Relaxed structures from a DFT study of SiHCl3 adsorbed on TiN(111), with a full layer of NH in the places of the next N

They can include metastable forms and reference structures, such as a clean host or a free molecule. Learned potentials proposed many of the starting structures, and made any amorphous part.

A slab (Cl3H13N48O12SiTi48), relaxed in r2SCAN+rVV10 with the first 48 atoms held:
125
Lattice="10.3475 0 0 -5.1737 8.9612 0 0 0 31" pbc="T T F"
O 1.725 0 5
O 6.898 0 5
O -0.862 1.494 5
O 4.311 1.494 5
O 1.725 2.987 5
O 6.898 2.987 5
O -0.862 4.481 5
O 4.311 4.481 5
O -3.449 5.974 5
O 1.725 5.974 5
O -0.862 7.468 5
O 4.311 7.468 5
Ti 3.449 0 5.95
Ti 8.623 0 5.95
Ti 0.862 1.494 5.95
Ti 6.036 1.494 5.95
Ti -1.725 2.987 5.95
Ti 3.449 2.987 5.95
Ti 0.862 4.481 5.95
Ti 6.036 4.481 5.95
Ti -1.725 5.974 5.95
Ti 3.449 5.974 5.95
Ti -4.311 7.468 5.95
Ti 0.862 7.468 5.95
N 0 0 7.17
N 5.174 0 7.17
N 2.587 1.494 7.17
N 7.761 1.494 7.17
N 0 2.987 7.17
N 5.174 2.987 7.17
N -2.587 4.481 7.17
N 2.587 4.481 7.17
N 0 5.974 7.17
N 5.174 5.974 7.17
N -2.587 7.468 7.17
N 2.587 7.468 7.17
Ti 1.725 0 8.389
Ti 6.898 0 8.389
Ti -0.862 1.494 8.389
Ti 4.311 1.494 8.389
Ti 1.725 2.987 8.389
Ti 6.898 2.987 8.389
Ti -0.862 4.481 8.389
Ti 4.311 4.481 8.389
Ti -3.449 5.974 8.389
Ti 1.725 5.974 8.389
Ti -0.862 7.468 8.389
Ti 4.311 7.468 8.389
N 3.449 0 9.611
N 8.623 0 9.611
N 0.862 1.494 9.611
N 6.036 1.494 9.611
N -1.724 2.987 9.611
N 3.449 2.987 9.611
N 0.862 4.481 9.611
N 6.036 4.481 9.611
N -1.725 5.974 9.611
N 3.45 5.974 9.611
N -4.311 7.468 9.611
N 0.862 7.468 9.611
Ti 0 0.001 10.835
Ti 5.175 0.001 10.834
Ti 2.587 1.495 10.835
Ti 7.761 1.494 10.834
Ti 0.001 2.988 10.835
Ti 5.174 2.988 10.835
Ti -2.586 4.481 10.837
Ti 2.587 4.481 10.835
Ti 0.001 5.975 10.835
Ti 5.174 5.975 10.837
Ti -2.586 7.468 10.837
Ti 2.587 7.469 10.834
N 1.724 0.001 12.052
N 6.899 0 12.051
N -0.862 1.494 12.051
N 4.312 1.494 12.051
N 1.725 2.987 12.052
N 6.898 2.987 12.052
N -0.862 4.481 12.052
N 4.312 4.481 12.052
N -3.449 5.974 12.054
N 1.725 5.974 12.051
N -0.862 7.468 12.051
N 4.312 7.468 12.052
Ti 3.453 0.005 13.283
Ti 8.625 0.003 13.283
Ti 0.865 1.497 13.284
Ti 6.039 1.497 13.283
Ti -1.722 2.99 13.283
Ti 3.451 2.992 13.284
Ti 0.864 4.484 13.284
Ti 6.038 4.485 13.289
Ti -1.723 5.978 13.287
Ti 3.45 5.978 13.283
Ti -4.309 7.471 13.288
Ti 0.864 7.472 13.284
N 0 0.002 14.355
N 5.174 0.001 14.356
N 2.588 1.494 14.357
N 7.761 1.495 14.356
N 0 2.988 14.357
N 5.174 2.987 14.355
N -2.586 4.48 14.355
N 2.588 4.482 14.357
N 0.002 5.975 14.354
N 5.173 5.976 14.356
N -2.585 7.469 14.355
N 2.588 7.469 14.356
H 2.582 1.482 15.371
H 7.755 1.487 15.371
H -0.007 2.98 15.371
H 5.168 2.968 15.368
H 2.585 4.474 15.371
H 7.767 4.455 15.369
H 0.001 5.969 15.368
H 5.15 5.967 15.37
H -2.58 7.476 15.369
H 2.585 7.46 15.371
H -0.006 8.951 15.371
H 5.161 8.958 15.368
Cl 5.907 4.362 17.741
Cl -1.497 5.895 17.747
Cl -4.293 7.678 17.741
Si -3.413 5.978 18.416
H -3.415 5.978 19.883

A slab (Cl3H13N48O12SiTi48), relaxed in r2SCAN+rVV10 with the first 48 atoms held:
125
Lattice="10.3475 0 0 -5.1737 8.9612 0 0 0 31" pbc="T T F"
O 1.725 0 5
O 6.898 0 5
O -0.862 1.494 5
O 4.311 1.494 5
O 1.725 2.987 5
O 6.898 2.987 5
O -0.862 4.481 5
O 4.311 4.481 5
O -3.449 5.974 5
O 1.725 5.974 5
O -0.862 7.468 5
O 4.311 7.468 5
Ti 3.449 0 5.95
Ti 8.623 0 5.95
Ti 0.862 1.494 5.95
Ti 6.036 1.494 5.95
Ti -1.725 2.987 5.95
Ti 3.449 2.987 5.95
Ti 0.862 4.481 5.95
Ti 6.036 4.481 5.95
Ti -1.725 5.974 5.95
Ti 3.449 5.974 5.95
Ti -4.311 7.468 5.95
Ti 0.862 7.468 5.95
N 0 0 7.17
N 5.174 0 7.17
N 2.587 1.494 7.17
N 7.761 1.494 7.17
N 0 2.987 7.17
N 5.174 2.987 7.17
N -2.587 4.481 7.17
N 2.587 4.481 7.17
N 0 5.974 7.17
N 5.174 5.974 7.17
N -2.587 7.468 7.17
N 2.587 7.468 7.17
Ti 1.725 0 8.389
Ti 6.898 0 8.389
Ti -0.862 1.494 8.389
Ti 4.311 1.494 8.389
Ti 1.725 2.987 8.389
Ti 6.898 2.987 8.389
Ti -0.862 4.481 8.389
Ti 4.311 4.481 8.389
Ti -3.449 5.974 8.389
Ti 1.725 5.974 8.389
Ti -0.862 7.468 8.389
Ti 4.311 7.468 8.389
N 3.449 0 9.611
N 8.623 0 9.611
N 0.863 1.494 9.611
N 6.036 1.494 9.611
N -1.724 2.987 9.611
N 3.449 2.987 9.611
N 0.862 4.481 9.611
N 6.036 4.481 9.611
N -1.725 5.974 9.611
N 3.449 5.974 9.611
N -4.312 7.468 9.611
N 0.862 7.468 9.611
Ti 0.001 0.001 10.835
Ti 5.174 0.002 10.835
Ti 2.587 1.494 10.835
Ti 7.761 1.495 10.835
Ti 0 2.987 10.835
Ti 5.174 2.988 10.835
Ti -2.587 4.481 10.835
Ti 2.588 4.481 10.835
Ti 0 5.975 10.835
Ti 5.174 5.975 10.835
Ti -2.587 7.469 10.835
Ti 2.588 7.469 10.835
N 1.725 0 12.052
N 6.899 0.001 12.05
N -0.862 1.494 12.052
N 4.311 1.494 12.052
N 1.725 2.987 12.05
N 6.899 2.988 12.052
N -0.863 4.48 12.051
N 4.311 4.481 12.052
N -3.45 5.974 12.05
N 1.726 5.975 12.051
N -0.863 7.469 12.051
N 4.311 7.468 12.052
Ti 3.452 0.003 13.288
Ti 8.625 0.005 13.283
Ti 0.865 1.496 13.284
Ti 6.039 1.498 13.284
Ti -1.722 2.992 13.288
Ti 3.452 2.99 13.284
Ti 0.865 4.483 13.282
Ti 6.037 4.485 13.283
Ti -1.724 5.978 13.282
Ti 3.45 5.978 13.288
Ti -4.311 7.471 13.283
Ti 0.865 7.473 13.282
N 0 5.975 14.349
N 0 0.001 14.356
N 5.176 0.001 14.355
N 2.587 1.495 14.358
N 7.761 1.495 14.358
N 0.002 2.988 14.355
N 5.174 2.988 14.356
N -2.587 4.483 14.354
N 2.586 4.48 14.355
N 5.174 5.975 14.358
N -2.588 7.467 14.354
N 2.587 7.47 14.354
H 2.58 1.486 15.372
H 7.754 1.482 15.372
H 0.01 2.98 15.369
H 5.168 2.978 15.37
H 2.572 4.458 15.369
H 7.747 4.486 15.368
H -0.003 5.961 15.361
H 5.171 5.965 15.372
H -2.599 7.443 15.368
H 2.571 7.472 15.368
H 0.01 8.949 15.368
H 5.168 8.952 15.37
Cl -0.99 4.334 17.721
Cl 1.882 5.993 17.715
Cl -0.993 7.652 17.72
Si -0.033 5.994 18.393
H -0.03 5.994 19.86

A slab (Cl3H13N48O12SiTi48), relaxed in rev-vdW-DF2 with the first 48 atoms held:
125
Lattice="10.362 0 0 -5.181 8.9737 0 0 0 31.0434" pbc="T T F"
O 1.727 0 5.007
O 6.908 0 5.007
O -0.863 1.496 5.007
O 4.317 1.496 5.007
O 1.727 2.991 5.007
O 6.908 2.991 5.007
O -0.863 4.487 5.007
O 4.317 4.487 5.007
O -3.454 5.982 5.007
O 1.727 5.982 5.007
O -0.863 7.479 5.007
O 4.317 7.479 5.007
Ti 3.454 0 5.958
Ti 8.635 0 5.958
Ti 0.863 1.496 5.958
Ti 6.045 1.496 5.958
Ti -1.727 2.991 5.958
Ti 3.454 2.991 5.958
Ti 0.863 4.487 5.958
Ti 6.045 4.487 5.958
Ti -1.727 5.982 5.958
Ti 3.454 5.982 5.958
Ti -4.317 7.479 5.958
Ti 0.863 7.479 5.958
N 0 0 7.18
N 5.181 0 7.18
N 2.591 1.496 7.18
N 7.772 1.496 7.18
N 0 2.991 7.18
N 5.181 2.991 7.18
N -2.591 4.487 7.18
N 2.591 4.487 7.18
N 0 5.982 7.18
N 5.181 5.982 7.18
N -2.591 7.479 7.18
N 2.591 7.479 7.18
Ti 1.727 0 8.401
Ti 6.908 0 8.401
Ti -0.863 1.496 8.401
Ti 4.317 1.496 8.401
Ti 1.727 2.991 8.401
Ti 6.908 2.991 8.401
Ti -0.863 4.487 8.401
Ti 4.317 4.487 8.401
Ti -3.454 5.982 8.401
Ti 1.727 5.982 8.401
Ti -0.863 7.479 8.401
Ti 4.317 7.479 8.401
N 3.454 0.001 9.623
N 8.635 0.001 9.624
N 0.864 1.496 9.624
N 6.045 1.496 9.624
N -1.727 2.992 9.624
N 3.454 2.992 9.624
N 0.864 4.487 9.624
N 6.045 4.487 9.624
N -1.726 5.983 9.624
N 3.454 5.983 9.624
N -4.317 7.478 9.623
N 0.864 7.479 9.623
Ti 5.181 0.001 10.85
Ti 2.592 1.497 10.85
Ti -2.59 7.481 10.85
Ti 0.001 0.001 10.851
Ti 7.772 1.497 10.852
Ti 0.001 2.993 10.852
Ti 5.181 2.993 10.851
Ti -2.59 4.488 10.852
Ti 2.592 4.489 10.851
Ti 0.001 5.985 10.851
Ti 5.181 5.984 10.851
Ti 2.591 7.479 10.851
N 1.728 0 12.067
N 6.908 0 12.066
N -0.864 1.497 12.068
N 4.317 1.496 12.067
N 1.728 2.992 12.066
N 6.909 2.992 12.068
N -0.863 4.487 12.068
N 4.317 4.488 12.068
N -3.454 5.983 12.066
N 1.728 5.984 12.068
N -0.863 7.48 12.067
N 4.318 7.478 12.068
Ti 3.456 0.003 13.3
Ti 8.639 0.002 13.299
Ti 0.865 1.497 13.297
Ti 6.045 1.5 13.297
Ti -1.725 2.994 13.308
Ti 3.452 2.994 13.299
Ti 0.864 4.493 13.299
Ti 6.044 4.488 13.299
Ti -1.724 5.986 13.296
Ti 3.456 5.986 13.301
Ti -4.314 7.478 13.299
Ti 0.867 7.484 13.299
N 0.002 0 14.379
N 5.182 0.002 14.383
N 2.59 1.497 14.383
N 7.77 1.497 14.379
N 0.001 2.991 14.379
N 5.18 2.992 14.379
N -2.589 4.489 14.379
N 2.589 4.487 14.384
N 0.001 5.985 14.379
N 5.183 5.982 14.384
N -2.59 7.478 14.383
N 2.591 7.481 14.384
H 2.583 1.488 15.407
H 7.753 1.464 15.401
H 0.025 2.984 15.401
H 5.168 2.972 15.402
H 2.585 4.479 15.408
H 7.752 4.505 15.401
H -0.012 5.989 15.402
H 5.179 5.975 15.408
H -2.592 7.469 15.407
H 2.586 7.474 15.408
H -5.17 8.966 15.402
H -0.004 8.971 15.407
Cl 9.225 1.145 17.81
Cl 6.752 3.393 17.806
Cl -0.426 4.41 17.814
Si 8.636 2.982 18.489
H 8.633 2.981 19.965

A slab (Cl3H13N48O12SiTi48), relaxed in vdW-DF2 with the first 48 atoms held:
125
Lattice="10.6041 0 0 -5.3021 9.1834 0 0 0 31.7688" pbc="T T F"
O 1.768 0 5.124
O 7.069 0 5.124
O -0.883 1.531 5.124
O 4.418 1.531 5.124
O 1.768 3.061 5.124
O 7.069 3.061 5.124
O -0.883 4.592 5.124
O 4.418 4.592 5.124
O -3.535 6.122 5.124
O 1.768 6.122 5.124
O -0.883 7.653 5.124
O 4.418 7.653 5.124
Ti 3.534 0 6.098
Ti 8.837 0 6.098
Ti 0.883 1.531 6.098
Ti 6.186 1.531 6.098
Ti -1.768 3.061 6.098
Ti 3.534 3.061 6.098
Ti 0.883 4.592 6.098
Ti 6.186 4.592 6.098
Ti -1.768 6.122 6.098
Ti 3.534 6.122 6.098
Ti -4.418 7.653 6.098
Ti 0.883 7.653 6.098
N 0 0 7.348
N 5.302 0 7.348
N 2.651 1.531 7.348
N 7.953 1.531 7.348
N 0 3.061 7.348
N 5.302 3.061 7.348
N -2.651 4.592 7.348
N 2.651 4.592 7.348
N 0 6.122 7.348
N 5.302 6.122 7.348
N -2.651 7.653 7.348
N 2.651 7.653 7.348
Ti 1.768 0 8.597
Ti 7.069 0 8.597
Ti -0.883 1.531 8.597
Ti 4.418 1.531 8.597
Ti 1.768 3.061 8.597
Ti 7.069 3.061 8.597
Ti -0.883 4.592 8.597
Ti 4.418 4.592 8.597
Ti -3.535 6.122 8.597
Ti 1.768 6.122 8.597
Ti -0.883 7.653 8.597
Ti 4.418 7.653 8.597
N 3.535 0 9.847
N 8.837 0 9.847
N 0.884 1.531 9.847
N 6.186 1.531 9.847
N -1.767 3.061 9.848
N 3.535 3.062 9.847
N 0.884 4.592 9.848
N 6.186 4.592 9.848
N -1.767 6.122 9.848
N 3.535 6.123 9.847
N -4.418 7.652 9.847
N 0.884 7.653 9.847
Ti 0.001 0 11.102
Ti 5.302 0 11.102
Ti 2.653 1.532 11.102
Ti 7.954 1.532 11.104
Ti 0.001 3.062 11.104
Ti 5.302 3.062 11.103
Ti -2.65 4.593 11.105
Ti 2.653 4.593 11.103
Ti 0.001 6.125 11.103
Ti 5.303 6.124 11.103
Ti -2.651 7.655 11.102
Ti 2.651 7.652 11.103
N 1.768 -0.001 12.345
N -0.884 1.531 12.346
N 4.418 1.53 12.345
N 1.768 3.061 12.345
N 7.07 3.061 12.347
N -0.884 4.591 12.347
N 4.418 4.592 12.346
N -3.535 6.122 12.345
N 1.768 6.122 12.347
N -0.883 7.653 12.346
N 4.419 7.652 12.346
N 1.767 9.182 12.345
Ti 3.537 0.002 13.615
Ti 8.842 0.002 13.613
Ti 0.885 1.531 13.611
Ti 6.186 1.534 13.611
Ti -1.766 3.063 13.625
Ti 3.533 3.064 13.615
Ti 0.885 4.597 13.613
Ti 6.186 4.592 13.614
Ti -1.764 6.125 13.613
Ti 3.537 6.125 13.616
Ti -4.415 7.652 13.615
Ti 0.887 7.658 13.616
N 5.303 0.001 14.696
N 2.65 1.53 14.696
N 7.952 1.53 14.691
N 0.001 3.058 14.69
N 5.3 3.06 14.692
N -2.65 4.592 14.693
N 2.65 4.591 14.697
N 0.001 6.123 14.694
N 5.303 6.121 14.697
N -2.65 7.652 14.696
N 2.652 7.655 14.697
N -5.3 9.182 14.691
H 5.3 0 15.716
H 2.644 1.524 15.715
H 7.933 1.495 15.708
H 5.294 3.048 15.711
H 0.028 3.06 15.708
H 2.646 4.586 15.717
H 7.937 4.607 15.711
H -0.006 6.123 15.714
H 5.302 6.115 15.717
H -2.651 7.646 15.716
H 2.65 7.652 15.717
H -5.295 9.181 15.71
Cl 9.47 1.023 18.166
Cl 6.949 3.271 18.151
Cl -0.451 4.336 18.176
Si 8.854 2.874 18.846
H 8.843 2.872 20.309
